Relaxed structures: Im-3m Nb(110) on Pm-3m ScAl3(110)

6 cells of Nb(110) on 2 of ScAl3(110), with [1-1-1] along [1-10]; the film is strained by +1.1% and +1.1% in the plane and −1.7% along its normal. The learned potential PET-MAD placed the film on the substrate, for up to three pairs of terminations. DFT then relaxed up to 6 Å on each side of the interface, with the rest of the substrate held and the rest of the film rigid, and the same atoms of each slab alone.

The interface (Al24Nb30Sc8), relaxed in r2SCAN+rVV10:
62
Lattice="0 5.7692 0 -8.1589 0 0 0 0 34.56" pbc="T T F"
Sc -4.082 0.005 6.657
Sc -0.003 0.005 6.657
Al -4.079 2.89 6.691
Al 0 2.89 6.691
Al -6.119 1.46 8.066
Al -2.04 1.46 8.066
Al -6.119 4.316 8.064
Al -2.039 4.316 8.064
Al -4.08 0.001 9.553
Al -0.001 0.001 9.553
Sc -4.08 2.886 9.623
Sc -0.001 2.886 9.623
Al -6.119 1.436 11.004
Al -2.039 1.436 11.004
Al -6.118 4.336 11.002
Al -2.039 4.336 11.002
Sc 0 0.002 12.43
Al 0 2.886 12.401
Sc -4.079 0.002 12.47
Al -4.079 2.887 12.617
Al -6.05 1.418 13.962
Al -2.096 1.426 13.979
Al -6.062 4.348 13.978
Al -2.111 4.36 13.964
Sc -0.003 2.892 15.07
Al -8.156 0.004 15.19
Sc -4.076 2.885 15.758
Al -4.082 0.002 16.65
Al -6.53 1.3 16.753
Al -1.642 1.588 16.786
Al -6.502 4.186 16.776
Al -1.627 4.487 16.765
Nb -8.135 2.868 18.693
Nb -8.135 5.75 18.708
Nb -2.728 0.833 19.018
Nb -5.334 1.994 18.96
Nb -2.778 3.709 18.967
Nb -5.384 4.869 19.019
Nb -6.802 0.955 21.144
Nb -1.307 4.757 21.147
Nb -1.309 1.879 21.162
Nb -4.055 2.856 21.215
Nb -6.8 3.833 21.159
Nb -4.055 5.741 21.238
Nb -2.694 0.932 23.44
Nb -5.414 1.893 23.44
Nb -8.133 2.855 23.44
Nb -2.694 3.816 23.44
Nb -5.414 4.778 23.44
Nb -8.133 5.739 23.44
Nb -6.777 0.932 25.754
Nb -1.337 1.893 25.754
Nb -4.057 2.855 25.754
Nb -6.777 3.816 25.754
Nb -1.337 4.778 25.754
Nb -4.057 5.739 25.754
Nb -2.7 0.927 27.946
Nb -5.419 1.889 27.946
Nb -8.139 2.85 27.946
Nb -2.7 3.812 27.946
Nb -5.419 4.774 27.946
Nb -8.139 5.735 27.946

The strained slab of Im-3m Nb(110) alone (Nb30), relaxed in r2SCAN+rVV10:
30
Lattice="0 5.7692 0 -8.1589 0 0 0 0 22.4" pbc="T T F"
Nb -2.702 0.934 6.726
Nb -5.421 1.894 6.726
Nb -8.144 2.858 6.726
Nb -2.702 3.819 6.726
Nb -5.421 4.78 6.725
Nb -8.143 5.743 6.726
Nb -6.777 0.936 8.92
Nb -1.338 1.898 8.921
Nb -4.057 2.859 8.921
Nb -6.777 3.821 8.92
Nb -1.338 4.783 8.921
Nb -4.057 5.743 8.921
Nb -2.694 0.939 11.202
Nb -5.414 1.901 11.202
Nb -8.133 2.862 11.202
Nb -2.694 3.824 11.202
Nb -5.414 4.785 11.202
Nb -8.133 5.747 11.202
Nb -6.777 0.939 13.516
Nb -1.337 1.901 13.516
Nb -4.057 2.862 13.516
Nb -6.777 3.824 13.516
Nb -1.337 4.785 13.516
Nb -4.057 5.747 13.516
Nb -2.7 0.935 15.708
Nb -5.419 1.896 15.708
Nb -8.139 2.858 15.708
Nb -2.7 3.819 15.708
Nb -5.419 4.781 15.708
Nb -8.139 5.742 15.708

The interface (Al24Nb30Sc8), relaxed in r2SCAN+rVV10:
62
Lattice="0 5.7692 0 -8.1589 0 0 0 0 34.56" pbc="T T F"
Al -6.119 1.375 6.6
Al -2.039 1.375 6.6
Al -6.12 4.391 6.6
Al -2.041 4.391 6.6
Al -4.084 5.769 7.793
Al -0.005 5.769 7.793
Sc -4.081 2.884 8.023
Sc -0.002 2.884 8.023
Al -6.12 1.429 9.413
Al -2.041 1.429 9.413
Al -6.119 4.341 9.412
Al -2.04 4.341 9.412
Sc -4.081 0.001 10.864
Sc -0.002 0.001 10.864
Al -4.081 2.884 10.878
Al -0.001 2.884 10.878
Al -6.125 1.442 12.333
Al -2.038 1.447 12.314
Al -6.12 4.327 12.332
Al -2.046 4.322 12.314
Al -4.158 0.009 13.769
Sc -8.11 2.886 13.789
Sc -4.135 2.882 13.787
Al -8.087 5.759 13.77
Al -2.032 1.419 15.058
Al -2.056 4.349 15.058
Al -6.152 1.492 15.483
Al -6.095 4.271 15.492
Sc -3.921 0.131 16.595
Sc -0.168 5.636 16.598
Al -0.451 2.745 16.721
Al -3.641 3.023 16.718
Nb -2.094 1.438 18.753
Nb -2.012 4.336 18.752
Nb -7.456 0.677 19.036
Nb -4.826 2.189 18.968
Nb -7.441 3.585 18.974
Nb -4.816 5.096 19.029
Nb -3.39 0.464 21.192
Nb -6.148 1.443 21.224
Nb -0.735 2.437 21.175
Nb -3.377 3.337 21.173
Nb -6.122 4.331 21.224
Nb -0.723 5.31 21.194
Nb -7.496 0.482 23.461
Nb -2.057 1.444 23.461
Nb -4.777 2.405 23.461
Nb -7.496 3.367 23.461
Nb -2.057 4.329 23.461
Nb -4.777 5.29 23.461
Nb -3.42 0.482 25.776
Nb -6.14 1.444 25.776
Nb -0.701 2.405 25.776
Nb -3.42 3.367 25.776
Nb -6.14 4.329 25.776
Nb -0.701 5.29 25.776
Nb -7.502 0.478 27.968
Nb -2.063 1.44 27.968
Nb -4.782 2.401 27.968
Nb -7.502 3.363 27.968
Nb -2.063 4.324 27.968
Nb -4.782 5.286 27.968
